Relaxed crystal structures

SrCrSb (P4/nmm), relaxed in r2SCAN:
{"group": "P4/nmm", "origin": 2, "cell": {"a": 4.689, "c": 7.55}, "sites": [["Sr", "2c", 0.25, 0.25, 0.3187], ["Cr", "2a", 0.75, 0.25, 0], ["Sb", "2c", 0.25, 0.25, 0.7808]]}

SrCrBi (P4/nmm), relaxed in r2SCAN:
{"group": "P4/nmm", "origin": 2, "cell": {"a": 4.79, "c": 7.674}, "sites": [["Sr", "2c", 0.25, 0.25, 0.3133], ["Cr", "2a", 0.75, 0.25, 0], ["Bi", "2c", 0.25, 0.25, 0.7739]]}

SrCrSb (Pnma), relaxed in r2SCAN:
{"group": "Pnma", "cell": {"a": 7.966, "b": 4.793, "c": 8.53}, "sites": [["Sr", "4c", 0.0075, 0.25, 0.6922], ["Cr", "4c", 0.1424, 0.25, 0.0643], ["Sb", "4c", 0.2814, 0.25, 0.393]]}

SrTcGe (P4/nmm), relaxed in r2SCAN:
{"group": "P4/nmm", "origin": 2, "cell": {"a": 4.108, "c": 17.814}, "sites": [["Sr", "2c", 0.25, 0.25, 0.4018], ["Sr", "2c", 0.25, 0.25, 0.9114], ["Tc", "4f", 0.75, 0.25, 0.2414], ["Ge", "2c", 0.25, 0.25, 0.1563], ["Ge", "2c", 0.25, 0.25, 0.6748]]}

SrMnGe (P4/nmm), no spin, relaxed in r2SCAN:
{"group": "P4/nmm", "origin": 2, "cell": {"a": 3.962, "c": 9.168}, "sites": [["Sr", "2c", 0.25, 0.25, 0.3037], ["Mn", "2a", 0.75, 0.25, 0], ["Ge", "2c", 0.25, 0.25, 0.8548]]}

SrCrAs (P63/mmc), relaxed in r2SCAN:
{"group": "P6_3/mmc", "cell": {"a": 4.514, "c": 8.511}, "sites": [["Sr", "2a", 0, 0, 0], ["Cr", "2c", "1/3", "2/3", 0.25], ["As", "2d", "1/3", "2/3", 0.75]]}
